Relaxed structures from a DFT study of these cases:
- an O vacancy near the interface of amorphous HfO2 on amorphous InGaZn4O7
- an O vacancy with added 2 H near the interface of amorphous HfO2 on amorphous InGaZn4O7

They can include metastable forms and reference structures, such as a clean host or a free molecule. Learned potentials proposed many of the starting structures, and made any amorphous part.

A periodic cell (Ga11H2Hf40In11O156Zn44, charge +2), relaxed in r2SCAN:
264
Lattice="11 0 0 0 11 0 0 0 26.5684" pbc="T T T"
O 4.481 8.637 0.096
Zn 10.083 0.635 0.231
O 3.088 6.408 0.603
O 10.977 7.137 0.597
In 1.524 2.643 0.815
O 6.844 9.065 0.994
Zn 7.362 7.172 1.108
O 6.253 5.589 1.252
O 2.07 9.883 1.256
O 1.384 4.584 1.432
Zn 5.722 2.037 1.459
Zn 3.107 8.233 1.484
O 5.32 0.115 1.558
H 1.225 9.884 1.726
H 9.552 10.682 1.655
In 7.753 10.792 1.812
O 10.726 1.934 1.864
Zn 4.441 5.733 2.011
Zn 3.459 0.141 2.101
Zn 10.193 7.649 2.262
O 7.548 1.81 2.416
O 2.566 1.833 2.45
O 5.091 3.585 2.465
Zn 5.663 8.985 2.625
O 8.855 4.308 2.686
Zn 6.867 4.397 2.699
Ga 9.209 2.54 2.768
O 8.392 7.337 2.819
O 4.347 7.675 2.889
Zn 1.397 5.168 3.233
Zn 0.845 1.863 3.598
O 3.337 5.428 3.67
O 0.064 6.48 3.703
O 6.992 9.995 3.687
In 3.607 3.225 3.814
O 10.315 9.148 3.846
O 3.949 10.537 3.934
In 8.93 5.759 4.212
Zn 5.694 0.262 4.403
O 9.896 1.876 4.444
O 1.593 3.51 4.418
O 2.187 8.352 4.482
Zn 8.26 8.777 4.541
O 6.98 4.913 4.624
Ga 3.596 7.025 4.631
Zn 10.143 10.933 4.647
Ga 0.413 7.951 4.787
O 1.236 0.314 5.022
O 4.982 2.088 4.979
Ga 2.7 10.037 5.13
Zn 6.341 3.369 5.498
O 8.231 7.232 5.706
O 5.008 7.391 5.741
Zn 0.982 4.71 5.929
O 9.983 4.966 5.892
O 8.88 10.372 6.036
Zn 9.537 3.054 6.094
Zn 6.468 6.154 6.154
O 2.325 6.104 6.278
O 5.966 10.87 6.38
Ga 1.155 1.366 6.585
O 0.072 7.948 6.574
O 7.739 2.41 6.686
Zn 4.652 1.345 6.76
Zn 5.326 9.005 6.757
O 3.261 9.512 6.837
Ga 7.674 0.494 6.895
O 0.424 3.003 6.908
O 5.294 4.485 6.882
O 2.823 1.148 7.34
In 9.432 6.593 7.357
Zn 10.192 9.586 7.36
Zn 3.662 5.301 7.487
Zn 1.954 7.656 7.582
O 0.062 0.329 7.659
O 7.575 5.542 7.958
O 6.332 8.357 8.338
In 6.54 3.67 8.432
Ga 2.653 10.483 8.429
O 5.204 2.027 8.496
O 7.705 0.275 8.708
Zn 0.618 3.892 8.711
O 10.677 5.586 8.728
O 9.392 8.407 8.735
O 3.471 6.913 8.847
O 1.436 9.123 8.808
O 2.58 4.16 8.882
Zn 3.294 2.375 9.207
Ga 0.224 0.942 9.403
Zn 4.623 8.372 9.446
Zn 5.748 0.544 9.59
In 6.718 6.472 9.618
O 4.184 10.268 9.556
O 2.031 0.799 9.788
O 10.658 2.607 9.807
In 7.705 9.359 9.785
O 5.331 4.9 10.027
In 10.946 8.96 10.305
Zn 8.28 1.367 10.393
O 7.361 3.127 10.393
In 3.276 5.521 10.447
O 10.099 10.894 10.359
Ga 10.287 5.93 10.468
O 8.429 6.133 10.865
O 6.046 8.019 10.851
O 4.06 2.108 11.032
O 6.906 0.002 11.065
O 0.554 7.125 11.052
Zn 5.571 3.353 11.362
In 3.328 0.006 11.504
O 8.942 8.885 11.489
Zn 8.419 4.274 11.615
O 10.421 4.561 11.717
Zn 10.781 2.634 11.767
O 1.588 9.816 11.908
O 2.285 4.602 12.077
O 3.714 6.899 12.095
Zn 2.074 7.975 12.15
Zn 9.421 10.646 12.232
O 9.086 1.614 12.267
Zn 2.749 2.679 12.406
Zn 8.292 7.403 12.528
Ga 5.164 7.969 12.566
O 4.705 9.76 12.566
Zn 6.382 10.789 12.916
O 1.018 1.833 12.993
Zn 0.584 5.458 13.052
O 5.147 4.023 13.157
O 6.544 7.047 13.411
O 3.712 0.964 13.453
O 8.184 4.119 13.546
Zn 3.497 5.147 13.596
Zn 1.052 10.889 13.68
O 6.54 1.623 13.757
Ga 8.267 2.283 13.829
O 9.553 6.685 13.848
O 1.394 7.14 13.756
O 10.216 10.003 13.873
Zn 6.482 5.103 13.96
Zn 10.746 8.146 14.282
O 7.151 9.61 14.282
O 2.969 3.235 14.401
O 10.954 4.289 14.628
Zn 4.087 10.292 14.586
Hf 4.817 2.247 14.668
O 4.521 8.242 14.717
O 2.186 9.778 14.888
Hf 1.155 2.719 14.992
O 9.302 1.534 15.153
Hf 9.285 5.271 15.291
O 3.123 5.79 15.426
Hf 2.584 7.744 15.387
Hf 8.736 10.346 15.36
Hf 6.507 7.858 15.519
O 7.265 5.91 15.594
O 0.964 0.911 15.682
O 4.776 0.701 16.019
O 5.136 3.787 16.027
O 0.641 7.992 16.116
O 8.465 8.356 16.093
O 8.214 3.782 16.218
O 7.54 0.475 16.556
O 10.222 10.025 16.647
O 1.888 3.318 16.824
Hf 1.3 10.273 16.858
O 5.387 6.561 17.018
O 5.875 9.096 17.037
Hf 3.431 4.651 17.084
O 9.82 6.023 17.08
Hf 8.759 2.087 17.177
O 2.895 8.74 17.185
Hf 6.627 4.727 17.355
Hf 10.092 8.023 17.414
Hf 5.84 0.06 17.664
O 10.29 3.518 18.042
O 1.954 0.624 18.171
Hf 4.466 7.914 18.193
O 10.16 1.046 18.29
O 7.263 2.838 18.303
O 3.012 6.199 18.346
Hf 0.942 2.281 18.493
O 4.921 4.269 18.491
O 0.357 9.331 18.617
O 7.724 5.832 18.744
O 8.783 8.64 18.911
O 7.489 0.224 19.022
O 4.651 9.885 18.98
Hf 9.624 5.112 19.144
O 5.124 1.472 19.224
O 2.338 3.761 19.247
O 0.31 6.727 19.266
Hf 9.383 10.594 19.505
O 5.655 7.419 19.84
Hf 4.228 3.219 20.059
Hf 1.884 5.626 20.079
Hf 7.689 7.632 20.247
Hf 7.224 1.958 20.263
O 8.661 3.612 20.348
Hf 1.124 8.738 20.334
O 0.605 2 20.502
O 2.803 7.519 20.627
Hf 4.373 10.952 20.603
O 10.951 4.641 20.766
O 8.99 1.077 20.851
O 9.018 6.379 20.924
O 2.434 10.207 20.977
O 10.94 10.345 20.984
O 5.948 3.404 21.09
O 3.351 1.665 21.166
O 3.589 4.9 21.26
O 8.401 9.514 21.28
O 6.171 0.535 21.459
Hf 9.982 2.729 21.558
Hf 4.733 7.36 21.677
Hf 1.592 0.846 21.883
O 0.122 7.875 21.921
O 4.835 9.411 21.869
O 6.807 7.948 22.17
O 1.476 5.83 22.349
Hf 10.283 5.862 22.404
O 7.916 2.555 22.704
O 5.77 5.88 22.657
Hf 6.672 10.014 22.681
Hf 9.897 9.978 22.715
O 1.723 2.992 22.841
Hf 6.539 4.057 22.938
O 10.795 1.138 22.977
O 10.321 3.891 23.244
Hf 2.911 4.473 23.157
O 3.647 7.547 23.399
O 8.377 5.552 23.456
Hf 1.605 7.636 23.467
O 4.666 3.403 23.585
O 0.812 9.59 23.612
O 8.323 10.93 23.56
O 9.04 8.367 23.755
O 2.378 0.691 23.852
Hf 7.188 7.111 24.093
O 5.754 0.609 24.289
Hf 0.514 2.493 24.488
O 0.044 6.669 24.455
O 6.215 8.951 24.519
Hf 7.727 1.53 24.641
Hf 4.038 1.798 24.837
O 2.534 5.726 24.753
Zn 9.164 4.243 24.911
O 7.261 3.608 24.97
O 5.705 6.163 25.218
O 9.559 1.946 25.335
O 2.415 3.034 25.376
Hf 4.002 7.176 25.441
O 2.104 8.306 25.379
Hf 1.733 10.352 25.376
Hf 9.977 8.05 25.537
O 0.008 4.158 25.73
O 3.685 0.067 25.936
O 8.273 7.123 25.931
O 10.645 9.857 26.006
O 0.912 1.103 26.093
Hf 5.646 10.225 26.098
Zn 5.97 4.436 26.237
O 7.373 0.43 26.333
O 5.074 2.671 26.313
Hf 1.181 5.716 26.36

A periodic cell (Ga11H2Hf40In11O156Zn44, charge +2), relaxed in r2SCAN:
264
Lattice="11 0 0 0 11 0 0 0 26.5684" pbc="T T T"
O 4.418 8.61 0.149
O 0.007 7.086 0.447
O 2.963 6.459 0.689
In 1.385 2.382 0.899
O 6.85 8.975 0.922
Zn 7.313 7.093 1.072
H 9.711 9.917 1.204
O 6.197 5.52 1.306
Zn 5.897 1.802 1.445
O 1.874 9.959 1.401
O 1.254 4.4 1.501
Zn 2.918 8.359 1.494
O 5.204 10.962 1.516
In 7.999 10.551 1.649
Zn 4.461 5.986 1.988
Zn 0.138 10.414 2.022
Zn 3.361 0.071 2.14
Zn 10.178 7.281 2.089
O 10.841 1.469 2.192
O 7.774 1.474 2.378
O 2.618 1.839 2.513
Zn 5.578 9.131 2.518
O 5.386 3.258 2.575
Zn 6.937 4.354 2.712
O 8.446 7.177 2.726
O 8.917 4.124 2.768
Ga 9.284 2.352 2.908
O 4.284 7.789 2.875
Zn 1.505 5.152 3.229
O 3.463 5.43 3.619
O 7.045 9.976 3.614
O 0.146 6.523 3.651
O 10.53 9.432 3.742
Zn 1 1.898 3.802
In 3.743 3.22 3.754
O 4.007 10.59 3.988
In 8.96 5.733 4.222
Zn 5.782 0.292 4.377
O 1.74 3.564 4.485
O 2.239 8.392 4.544
O 9.951 1.922 4.642
O 7.025 4.92 4.644
Ga 3.638 7.056 4.621
Ga 0.432 8.065 4.668
Zn 8.053 8.9 4.803
Zn 10.197 0.002 4.864
O 5.031 2.082 5.047
O 1.319 0.355 5.14
Ga 2.771 10.069 5.178
Zn 6.365 3.384 5.516
O 8.252 7.254 5.685
O 5.068 7.424 5.716
Zn 1.049 4.761 5.949
O 10.04 5.024 5.902
O 8.867 10.34 6.106
Zn 9.572 3.128 6.206
Zn 6.487 6.154 6.17
O 2.402 6.149 6.259
O 6.028 10.865 6.372
O 0.068 7.999 6.465
Ga 1.206 1.436 6.676
Zn 4.694 1.323 6.789
O 7.77 2.447 6.757
Zn 5.349 9.016 6.78
O 5.326 4.517 6.902
O 3.314 9.527 6.89
Ga 7.697 0.529 6.953
O 0.493 3.085 6.955
O 2.866 1.168 7.421
In 9.469 6.645 7.352
Zn 10.33 9.597 7.427
Zn 3.695 5.331 7.509
Zn 1.999 7.714 7.517
O 0 0.439 7.663
O 7.611 5.573 7.958
In 6.57 3.686 8.444
O 6.355 8.374 8.356
O 5.24 2.034 8.517
Ga 2.666 10.498 8.471
O 10.69 5.617 8.734
O 9.425 8.419 8.739
O 1.351 9.186 8.713
O 7.713 0.297 8.754
Zn 0.65 3.937 8.764
O 2.613 4.186 8.897
O 3.465 6.957 8.853
Zn 3.317 2.391 9.217
Ga 0.21 0.974 9.434
Zn 4.646 8.383 9.473
In 6.742 6.487 9.626
O 4.178 10.271 9.6
Zn 5.737 0.57 9.654
O 2.014 0.801 9.821
O 10.667 2.646 9.83
In 7.73 9.374 9.794
O 5.34 4.927 10.026
In 10.969 8.98 10.341
Zn 8.264 1.39 10.426
O 7.366 3.156 10.414
O 10.093 10.903 10.369
In 3.281 5.551 10.456
Ga 10.294 5.955 10.475
O 8.44 6.149 10.879
O 6.057 8.026 10.869
O 4.072 2.11 11.036
O 0.585 7.135 11.038
O 6.911 0.003 11.095
Zn 5.568 3.38 11.363
In 3.31 0.012 11.532
O 8.953 8.882 11.494
Zn 8.425 4.299 11.643
O 10.424 4.588 11.73
Zn 10.774 2.659 11.789
O 1.573 9.805 11.895
O 2.289 4.609 12.079
O 3.716 6.906 12.102
Zn 2.077 7.974 12.175
Zn 9.402 10.656 12.235
O 9.084 1.627 12.283
Zn 2.746 2.688 12.407
Zn 8.292 7.412 12.55
Ga 5.165 7.971 12.585
O 4.693 9.76 12.58
Zn 6.366 10.79 12.938
O 1.017 1.845 12.989
Zn 0.582 5.452 13.076
O 5.14 4.021 13.161
O 6.54 7.03 13.417
O 3.697 0.964 13.455
O 8.184 4.12 13.567
Zn 3.497 5.144 13.602
Zn 1.026 10.9 13.696
O 6.537 1.621 13.774
O 1.377 7.135 13.763
Ga 8.264 2.286 13.851
O 9.538 6.682 13.879
O 10.203 9.996 13.861
Zn 6.478 5.09 13.976
Zn 10.736 8.145 14.301
O 7.148 9.586 14.267
O 2.96 3.232 14.413
O 10.941 4.287 14.643
Zn 4.067 10.279 14.596
Hf 4.807 2.241 14.673
O 4.507 8.223 14.711
O 2.167 9.75 14.871
Hf 1.149 2.719 15.005
O 9.297 1.526 15.169
Hf 9.279 5.269 15.33
Hf 8.722 10.339 15.348
O 3.108 5.778 15.421
Hf 2.563 7.731 15.398
Hf 6.494 7.839 15.515
O 0.968 0.889 15.631
O 7.261 5.895 15.612
O 4.756 0.691 16.014
O 5.128 3.779 16.022
O 0.627 7.955 16.136
O 8.449 8.352 16.099
O 8.209 3.767 16.239
O 7.523 0.461 16.543
O 10.227 10.014 16.599
O 1.856 3.322 16.841
Hf 1.29 10.28 16.855
O 5.36 6.544 17.005
O 5.857 9.089 17.005
Hf 3.411 4.646 17.088
O 9.806 6.023 17.13
Hf 8.741 2.057 17.201
O 2.876 8.761 17.182
Hf 6.599 4.699 17.361
Hf 10.063 8.04 17.418
Hf 5.83 0.05 17.656
O 1.939 0.665 18.115
O 10.261 3.496 18.065
Hf 4.45 7.914 18.168
O 10.142 1.021 18.308
O 7.245 2.831 18.318
O 2.976 6.202 18.323
Hf 0.917 2.283 18.529
O 4.885 4.23 18.491
O 0.291 9.383 18.622
O 7.677 5.808 18.755
O 8.739 8.637 18.907
O 7.472 0.232 19.008
O 4.699 9.862 18.968
O 5.09 1.464 19.227
Hf 9.563 5.075 19.17
O 2.308 3.75 19.287
O 0.313 6.817 19.346
Hf 9.351 10.575 19.55
O 5.621 7.381 19.799
Hf 4.186 3.191 20.077
Hf 1.864 5.642 20.081
Hf 7.657 7.608 20.235
Hf 7.19 1.938 20.277
Hf 1.036 8.719 20.325
O 8.624 3.604 20.388
O 0.618 1.958 20.543
O 2.746 7.563 20.625
Hf 4.346 10.928 20.576
O 10.94 4.625 20.738
O 2.388 10.237 20.652
O 8.955 1.076 20.848
O 9.004 6.367 20.906
O 10.862 10.31 21.045
O 5.901 3.363 21.119
O 3.32 1.622 21.204
O 3.649 5.043 21.153
O 8.348 9.47 21.3
O 6.162 0.465 21.441
Hf 9.982 2.68 21.565
Hf 4.682 7.317 21.615
Hf 1.566 0.67 21.855
O 4.724 9.376 21.888
O 10.977 7.947 22.032
O 6.708 7.878 22.116
O 1.45 5.91 22.282
Hf 10.272 5.835 22.388
Hf 6.647 9.933 22.64
O 7.877 2.469 22.716
O 5.683 5.819 22.691
Hf 6.578 4.024 22.946
Hf 9.912 9.837 22.854
O 10.834 1.168 22.97
O 1.88 3.318 23.022
Hf 3.12 4.752 23.129
O 1.415 9.764 23.123
O 10.318 3.872 23.218
O 8.268 5.439 23.392
O 3.58 7.232 23.356
Hf 1.585 7.712 23.402
O 8.274 10.832 23.568
O 4.684 3.442 23.668
O 8.854 8.161 23.68
O 2.304 0.984 23.847
Hf 7.058 7.013 24.06
O 5.711 0.582 24.28
Hf 0.646 2.524 24.425
O 0.017 6.625 24.368
O 6.106 8.866 24.491
Hf 7.601 1.436 24.607
Hf 4.002 1.892 24.896
Zn 9.133 4.178 24.878
O 2.514 5.624 24.886
O 10.626 9.653 24.909
O 7.248 3.542 24.982
Hf 1.728 10.444 25.141
O 9.506 1.944 25.223
O 5.579 6.102 25.272
O 2.129 8.39 25.254
Hf 9.877 7.879 25.422
Hf 3.894 7.158 25.497
O 2.399 2.939 25.687
O 10.939 4.081 25.726
O 3.629 0.02 25.8
H 9.954 1.357 25.862
O 8.187 6.92 25.878
O 0.711 0.974 26.017
Hf 5.569 10.176 26.059
O 7.313 0.362 26.337
Zn 5.936 4.373 26.257
O 5.154 2.572 26.368
Hf 1.168 5.519 26.41

A periodic cell (Ga11H2Hf40In11O156Zn44, charge +1, net moment 1 μB), relaxed in r2SCAN:
264
Lattice="11 0 0 0 11 0 0 0 26.5684" pbc="T T T"
O 4.477 8.601 0.164
O 10.942 7.23 0.553
O 2.963 6.511 0.685
In 1.432 2.602 0.852
O 6.912 9.031 0.958
Zn 7.369 7.113 1.107
Zn 0.116 10.92 1.199
O 6.181 5.578 1.315
O 1.823 9.982 1.336
Zn 5.874 1.81 1.433
O 1.293 4.563 1.497
Zn 2.906 8.411 1.454
O 5.158 10.971 1.535
In 8.045 10.636 1.724
Zn 4.441 6.033 1.996
Zn 3.299 0.094 2.128
O 10.825 1.704 2.062
Zn 10.247 7.739 2.268
O 7.714 1.555 2.453
O 2.583 1.883 2.473
O 5.345 3.295 2.543
Zn 5.58 9.16 2.506
O 8.882 4.197 2.71
Zn 6.895 4.385 2.716
O 8.451 7.281 2.776
Ga 9.26 2.436 2.857
O 4.256 7.844 2.878
Zn 1.498 5.206 3.261
O 3.465 5.46 3.637
O 7.032 9.989 3.623
In 3.725 3.232 3.749
O 0.124 6.522 3.691
Zn 0.97 1.901 3.751
O 10.289 9.182 3.874
O 3.949 10.644 3.992
In 8.996 5.742 4.183
Zn 5.758 0.279 4.383
O 1.726 3.566 4.469
Zn 8.225 8.77 4.528
O 9.96 1.909 4.558
O 7.045 4.921 4.639
Ga 3.637 7.09 4.614
O 2.201 8.39 4.564
Zn 10.163 10.957 4.725
Ga 0.423 7.987 4.799
O 5.024 2.098 5.036
O 1.253 0.326 5.1
Ga 2.738 10.071 5.181
Zn 6.364 3.391 5.507
O 8.271 7.234 5.687
O 5.057 7.423 5.725
O 10.038 4.993 5.892
Zn 1.041 4.729 5.956
Zn 6.51 6.172 6.142
O 8.89 10.388 6.083
Zn 9.564 3.097 6.159
O 2.371 6.132 6.288
O 6.005 10.879 6.381
O 0.087 7.972 6.589
Ga 1.174 1.385 6.655
O 7.767 2.442 6.741
Zn 4.674 1.339 6.777
Zn 5.368 9.022 6.765
Ga 7.693 0.52 6.93
O 0.466 3.036 6.946
O 5.339 4.528 6.901
O 3.303 9.525 6.886
O 2.848 1.156 7.395
In 9.462 6.612 7.357
Zn 10.209 9.603 7.394
Zn 3.7 5.327 7.499
Zn 1.993 7.689 7.578
O 0.061 0.358 7.707
O 7.618 5.561 7.977
In 6.575 3.682 8.441
O 6.353 8.37 8.358
O 5.23 2.041 8.512
Ga 2.677 10.493 8.472
O 7.714 0.29 8.743
Zn 0.65 3.915 8.748
O 10.69 5.598 8.746
O 9.408 8.417 8.76
O 1.446 9.14 8.822
O 2.611 4.177 8.902
O 3.493 6.931 8.863
Zn 3.322 2.389 9.226
Ga 0.24 0.958 9.452
Zn 4.645 8.385 9.469
Zn 5.758 0.569 9.628
In 6.742 6.486 9.63
O 4.204 10.279 9.598
O 2.047 0.809 9.831
O 10.678 2.628 9.833
In 7.718 9.371 9.81
O 5.354 4.917 10.043
In 10.962 8.972 10.33
Zn 8.286 1.38 10.426
O 7.378 3.143 10.414
O 10.108 10.905 10.391
In 3.298 5.538 10.467
Ga 10.296 5.944 10.485
O 8.442 6.143 10.89
O 6.063 8.027 10.872
O 6.918 0.012 11.097
O 4.083 2.119 11.051
O 0.565 7.136 11.071
Zn 5.585 3.375 11.379
In 3.337 0.011 11.537
O 8.953 8.888 11.509
Zn 8.429 4.289 11.647
O 10.43 4.578 11.739
Zn 10.781 2.652 11.794
O 1.593 9.819 11.925
O 2.3 4.614 12.094
O 3.723 6.915 12.104
Zn 2.081 7.981 12.181
O 9.091 1.623 12.297
Zn 9.423 10.652 12.255
Zn 2.754 2.688 12.414
Zn 8.311 7.409 12.559
Ga 5.176 7.971 12.591
O 4.718 9.763 12.593
Zn 6.389 10.797 12.946
O 1.028 1.846 12.994
Zn 0.584 5.461 13.083
O 5.153 4.029 13.178
O 6.558 7.038 13.425
O 3.716 0.963 13.47
O 8.194 4.122 13.573
Zn 3.498 5.139 13.632
Zn 1.055 10.894 13.703
O 6.548 1.628 13.79
O 1.401 7.136 13.779
Ga 8.278 2.289 13.867
O 9.559 6.682 13.889
O 10.222 9.994 13.881
Zn 6.494 5.099 13.986
Zn 10.757 8.143 14.324
O 7.171 9.597 14.284
O 2.968 3.231 14.413
Zn 4.089 10.282 14.608
Hf 4.816 2.248 14.691
O 10.95 4.288 14.651
O 4.528 8.222 14.724
O 2.193 9.75 14.892
Hf 1.157 2.718 15.012
O 9.317 1.533 15.184
Hf 9.294 5.274 15.348
Hf 2.587 7.732 15.418
Hf 8.747 10.342 15.371
O 3.117 5.775 15.458
Hf 6.518 7.849 15.529
O 0.986 0.883 15.631
O 7.276 5.901 15.62
O 4.776 0.696 16.029
O 5.122 3.778 16.051
O 8.473 8.356 16.118
O 8.219 3.771 16.246
O 0.65 7.958 16.155
O 7.545 0.468 16.561
O 10.25 10.015 16.623
O 1.865 3.324 16.842
Hf 1.314 10.283 16.87
O 5.387 6.556 17.023
O 5.881 9.101 17.016
Hf 3.415 4.65 17.138
O 9.828 6.031 17.139
Hf 8.755 2.07 17.221
O 2.905 8.762 17.201
Hf 6.615 4.708 17.383
Hf 10.094 8.043 17.45
Hf 5.852 0.065 17.677
O 1.959 0.681 18.112
O 10.274 3.509 18.075
Hf 4.485 7.921 18.19
O 10.163 1.03 18.314
O 7.261 2.839 18.335
O 3.006 6.221 18.37
Hf 0.929 2.292 18.538
O 4.906 4.249 18.521
O 0.33 9.385 18.64
O 7.696 5.803 18.76
O 8.764 8.647 18.934
O 7.496 0.245 19.028
O 4.731 9.867 18.984
O 5.104 1.47 19.235
Hf 9.579 5.091 19.192
O 2.33 3.774 19.269
O 0.326 6.826 19.352
Hf 9.374 10.591 19.57
O 5.645 7.403 19.836
Hf 4.206 3.202 20.106
Hf 1.866 5.645 20.119
Hf 7.218 1.955 20.31
Hf 7.675 7.657 20.294
O 8.66 3.608 20.396
Hf 1.073 8.739 20.358
O 0.639 1.964 20.544
O 2.408 10.273 20.634
Hf 4.368 10.938 20.59
O 2.75 7.55 20.703
O 10.953 4.649 20.755
O 8.988 1.091 20.862
O 8.998 6.379 20.94
O 5.921 3.374 21.126
O 10.891 10.312 21.057
O 3.353 1.636 21.228
O 3.617 4.984 21.226
O 8.379 9.496 21.324
O 6.18 0.492 21.459
Hf 10.017 2.705 21.586
Hf 4.708 7.33 21.665
Hf 1.593 0.697 21.881
O 4.732 9.406 21.919
O 0.013 7.94 22.053
O 6.718 7.954 22.164
O 1.444 5.883 22.333
Hf 10.248 5.856 22.451
O 7.886 2.485 22.712
O 5.784 5.841 22.653
Hf 6.628 10.007 22.726
Hf 9.934 9.831 22.846
O 10.829 1.113 22.971
O 1.762 3.188 22.957
Hf 6.564 4.008 22.987
O 1.539 9.723 23.094
O 10.337 3.904 23.224
Hf 2.974 4.619 23.164
O 8.297 5.416 23.448
O 3.633 7.277 23.397
Hf 1.627 7.693 23.419
O 4.642 3.427 23.637
O 8.322 10.807 23.64
O 8.917 8.101 23.658
O 2.316 0.947 23.868
Hf 7.091 7.004 24.053
O 5.761 0.558 24.282
Hf 0.55 2.442 24.502
O 0.056 6.616 24.451
O 6.156 8.87 24.548
Hf 7.784 1.491 24.677
Hf 4.051 1.851 24.872
Zn 9.159 4.12 24.914
O 2.527 5.625 24.9
O 10.732 9.624 24.861
O 7.182 3.539 25.001
O 9.563 2.098 25.147
Hf 1.806 10.394 25.126
O 5.607 6.077 25.247
O 2.157 8.353 25.288
Hf 3.947 7.147 25.499
Hf 9.873 7.895 25.456
O 2.4 2.887 25.596
H 8.739 9.73 25.699
O 0.037 4.115 25.779
O 3.681 10.983 25.785
O 8.189 6.905 25.892
O 0.781 0.886 26.124
H 8.272 9.258 26.064
Hf 5.603 10.203 26.081
Zn 5.911 4.38 26.288
O 7.277 0.487 26.423
O 5.072 2.601 26.389
Hf 1.132 5.694 26.41
